Relaxed surfaces of AlNSi4C4 (Cmc21)

Miller indices refer to the conventional cell with roughly a = 3.1 Å, b = 26.7 Å, c = 5.0 Å. A slab's termination, or an adsorbate's site, needn't be the most stable one. Unless it was free, the lattice is the bulk crystal's, which may come from another functional.

A (010) slab with O added as an adsorbate (4 Al, 16 C, 4 N, 1 O and 16 Si atoms), relaxed in r2SCAN with the first 28 atoms held:
41
Lattice="3.0794 5.0443 0 -3.0794 5.0443 0 0 0 25.4994" pbc="T T F"
C 0 3.216 5.825
C 0 8.26 5.825
Si 0 4.936 5.964
Si 0 9.98 5.964
Si -1.54 2.574 6.54
Si 1.54 2.574 6.54
C -1.54 5.732 6.554
C 1.54 5.732 6.554
C -1.54 3.149 8.412
C 1.54 3.149 8.412
Si -1.54 5.038 8.398
Si 1.54 5.038 8.398
C 0 0.638 9.229
Si 0 2.508 9.25
C 0 5.683 9.229
Si 0 7.552 9.25
N 0 3.038 10.983
N 0 8.082 10.983
Al 0 4.964 11.067
Al 0 10.008 11.067
Al -1.54 7.486 11.932
Al 1.54 7.486 11.932
N -1.54 5.56 12.016
N 1.54 5.56 12.016
Si -1.54 5.03 13.75
Si 1.54 5.03 13.75
C -1.54 3.161 13.77
C 1.54 3.161 13.77
C 0.005 0.63 14.592
Si 0 2.524 14.609
C -0.005 5.675 14.591
Si 0 7.568 14.609
C -0.003 3.207 16.433
Si 0.026 5.086 16.44
Si 3.052 5.086 16.441
C 0 8.25 16.433
Si 1.539 7.458 17.036
C -1.541 5.734 17.15
Si -1.542 7.536 17.115
C 1.539 5.735 17.188
O -1.542 6.55 18.442

A (010) slab with O added as an adsorbate (4 Al, 16 C, 4 N, 1 O and 16 Si atoms, net moment 2 μB), relaxed in r2SCAN with the first 28 atoms held:
41
Lattice="3.0794 5.0443 0 -3.0794 5.0443 0 0 0 25.4994" pbc="T T F"
C 0 3.216 5.825
C 0 8.26 5.825
Si 0 4.936 5.964
Si 0 9.98 5.964
Si -1.54 2.574 6.54
Si 1.54 2.574 6.54
C -1.54 5.732 6.554
C 1.54 5.732 6.554
C -1.54 3.149 8.412
C 1.54 3.149 8.412
Si -1.54 5.038 8.398
Si 1.54 5.038 8.398
C 0 0.638 9.229
Si 0 2.508 9.25
C 0 5.683 9.229
Si 0 7.552 9.25
N 0 3.038 10.983
N 0 8.082 10.983
Al 0 4.964 11.067
Al 0 10.008 11.067
Al -1.54 7.486 11.932
Al 1.54 7.486 11.932
N -1.54 5.56 12.016
N 1.54 5.56 12.016
Si -1.54 5.03 13.75
Si 1.54 5.03 13.75
C -1.54 3.161 13.77
C 1.54 3.161 13.77
C 0 0.613 14.595
Si 0 2.526 14.572
C 0 5.714 14.578
Si 0 7.595 14.694
C 0 3.219 16.236
Si 0 5.075 16.371
Si 0 10.055 16.448
C 0 8.211 16.74
C -1.544 5.762 17.094
C 1.545 5.762 17.094
Si -1.288 2.517 17.375
Si 1.289 2.518 17.375
O 0 2.625 18.573

A (010) slab with S added as an adsorbate (4 Al, 16 C, 4 N, 1 S and 16 Si atoms), relaxed in r2SCAN with the first 28 atoms held:
41
Lattice="3.0794 5.0443 0 -3.0794 5.0443 0 0 0 25.4994" pbc="T T F"
C 0 3.216 5.825
C 0 8.26 5.825
Si 0 4.936 5.964
Si 0 9.98 5.964
Si -1.54 2.574 6.54
Si 1.54 2.574 6.54
C -1.54 5.732 6.554
C 1.54 5.732 6.554
C -1.54 3.149 8.412
C 1.54 3.149 8.412
Si -1.54 5.038 8.398
Si 1.54 5.038 8.398
C 0 0.638 9.229
Si 0 2.508 9.25
C 0 5.683 9.229
Si 0 7.552 9.25
N 0 3.038 10.983
N 0 8.082 10.983
Al 0 4.964 11.067
Al 0 10.008 11.067
Al -1.54 7.486 11.932
Al 1.54 7.486 11.932
N -1.54 5.56 12.016
N 1.54 5.56 12.016
Si -1.54 5.03 13.75
Si 1.54 5.03 13.75
C -1.54 3.161 13.77
C 1.54 3.161 13.77
C 0.009 0.631 14.592
Si 0.001 2.525 14.611
C -0.009 5.676 14.592
Si -0.001 7.569 14.611
Si -0.019 0.031 16.433
C -0.001 3.196 16.431
Si 0.019 5.075 16.432
C 0.001 8.24 16.431
Si 1.54 7.443 17.033
C -1.54 5.722 17.181
C 1.54 5.718 17.168
Si -1.54 7.559 17.183
S -1.539 6.426 18.929

A (010) slab with S added as an adsorbate (4 Al, 16 C, 4 N, 1 S and 16 Si atoms, net moment 2 μB), relaxed in r2SCAN with the first 28 atoms held:
41
Lattice="3.0794 5.0443 0 -3.0794 5.0443 0 0 0 25.4994" pbc="T T F"
C 0 3.216 5.825
C 0 8.26 5.825
Si 0 4.936 5.964
Si 0 9.98 5.964
Si -1.54 2.574 6.54
Si 1.54 2.574 6.54
C -1.54 5.732 6.554
C 1.54 5.732 6.554
C -1.54 3.149 8.412
C 1.54 3.149 8.412
Si -1.54 5.038 8.398
Si 1.54 5.038 8.398
C 0 0.638 9.229
Si 0 2.508 9.25
C 0 5.683 9.229
Si 0 7.552 9.25
N 0 3.038 10.983
N 0 8.082 10.983
Al 0 4.964 11.067
Al 0 10.008 11.067
Al -1.54 7.486 11.932
Al 1.54 7.486 11.932
N -1.54 5.56 12.016
N 1.54 5.56 12.016
Si -1.54 5.03 13.75
Si 1.54 5.03 13.75
C -1.54 3.161 13.77
C 1.54 3.161 13.77
C 0 0.621 14.59
Si 0 2.527 14.582
C 0 5.703 14.585
Si 0 7.593 14.68
C 0 3.19 16.279
Si 0 5.057 16.389
Si 0 10.087 16.432
C 0 8.23 16.628
C -1.538 5.769 17.088
C 1.539 5.769 17.088
Si -1.396 2.539 17.328
Si 1.396 2.538 17.329
S 0 2.854 19.075

A (010) slab (4 Al, 16 C, 4 N and 16 Si atoms), relaxed in HSE06+D4 with the first 28 atoms held:
40
Lattice="3.0794 5.0443 0 -3.0794 5.0443 0 0 0 25.4994" pbc="T T F"
C 0 3.216 5.825
C 0 8.26 5.825
Si 0 4.936 5.964
Si 0 9.98 5.964
Si -1.54 2.574 6.54
Si 1.54 2.574 6.54
C -1.54 5.732 6.554
C 1.54 5.732 6.554
C -1.54 3.149 8.412
C 1.54 3.149 8.412
Si -1.54 5.038 8.398
Si 1.54 5.038 8.398
C 0 0.638 9.229
Si 0 2.508 9.25
C 0 5.683 9.229
Si 0 7.552 9.25
N 0 3.038 10.983
N 0 8.082 10.983
Al 0 4.964 11.067
Al 0 10.008 11.067
Al -1.54 7.486 11.932
Al 1.54 7.486 11.932
N -1.54 5.56 12.016
N 1.54 5.56 12.016
Si -1.54 5.03 13.75
Si 1.54 5.03 13.75
C -1.54 3.161 13.77
C 1.54 3.161 13.77
C 0 0.63 14.572
Si 0 2.515 14.588
C 0 5.674 14.572
Si 0 7.56 14.588
Si 0 0.054 16.43
C 0 3.213 16.423
Si 0 5.098 16.43
C 0 8.257 16.423
Si -1.54 7.453 16.988
Si 1.54 7.453 16.988
C -1.54 5.739 17.143
C 1.54 5.739 17.143

A (010) slab with O added as an adsorbate (4 Al, 16 C, 4 N, 1 O and 16 Si atoms), relaxed in HSE06+D4 with the first 28 atoms held:
41
Lattice="3.0794 5.0443 0 -3.0794 5.0443 0 0 0 25.4994" pbc="T T F"
C 0 3.216 5.825
C 0 8.26 5.825
Si 0 4.936 5.964
Si 0 9.98 5.964
Si -1.54 2.574 6.54
Si 1.54 2.574 6.54
C -1.54 5.732 6.554
C 1.54 5.732 6.554
C -1.54 3.149 8.412
C 1.54 3.149 8.412
Si -1.54 5.038 8.398
Si 1.54 5.038 8.398
C 0 0.638 9.229
Si 0 2.508 9.25
C 0 5.683 9.229
Si 0 7.552 9.25
N 0 3.038 10.983
N 0 8.082 10.983
Al 0 4.964 11.067
Al 0 10.008 11.067
Al -1.54 7.486 11.932
Al 1.54 7.486 11.932
N -1.54 5.56 12.016
N 1.54 5.56 12.016
Si -1.54 5.03 13.75
Si 1.54 5.03 13.75
C -1.54 3.161 13.77
C 1.54 3.161 13.77
C 0.006 0.633 14.576
Si 0.001 2.524 14.596
C -0.006 5.677 14.576
Si -0.001 7.568 14.596
Si -0.025 0.046 16.411
C -0.003 3.211 16.41
Si 0.025 5.09 16.411
C 0.003 8.255 16.41
Si 1.54 7.455 16.991
C -1.54 5.738 17.122
Si -1.54 7.54 17.075
C 1.54 5.738 17.153
O -1.54 6.545 18.39

A (010) slab with S added as an adsorbate (4 Al, 16 C, 4 N, 1 S and 16 Si atoms), relaxed in HSE06+D4 with the first 28 atoms held:
41
Lattice="3.0794 5.0443 0 -3.0794 5.0443 0 0 0 25.4994" pbc="T T F"
C 0 3.216 5.825
C 0 8.26 5.825
Si 0 4.936 5.964
Si 0 9.98 5.964
Si -1.54 2.574 6.54
Si 1.54 2.574 6.54
C -1.54 5.732 6.554
C 1.54 5.732 6.554
C -1.54 3.149 8.412
C 1.54 3.149 8.412
Si -1.54 5.038 8.398
Si 1.54 5.038 8.398
C 0 0.638 9.229
Si 0 2.508 9.25
C 0 5.683 9.229
Si 0 7.552 9.25
N 0 3.038 10.983
N 0 8.082 10.983
Al 0 4.964 11.067
Al 0 10.008 11.067
Al -1.54 7.486 11.932
Al 1.54 7.486 11.932
N -1.54 5.56 12.016
N 1.54 5.56 12.016
Si -1.54 5.03 13.75
Si 1.54 5.03 13.75
C -1.54 3.161 13.77
C 1.54 3.161 13.77
C 0.009 0.633 14.577
Si 0.002 2.525 14.598
C -0.009 5.677 14.576
Si -0.002 7.569 14.598
Si -0.019 0.033 16.403
C -0.002 3.199 16.407
Si 0.019 5.078 16.403
C 0.002 8.243 16.407
Si 1.54 7.44 16.988
C -1.54 5.722 17.147
C 1.54 5.721 17.136
Si -1.54 7.559 17.14
S -1.54 6.421 18.877
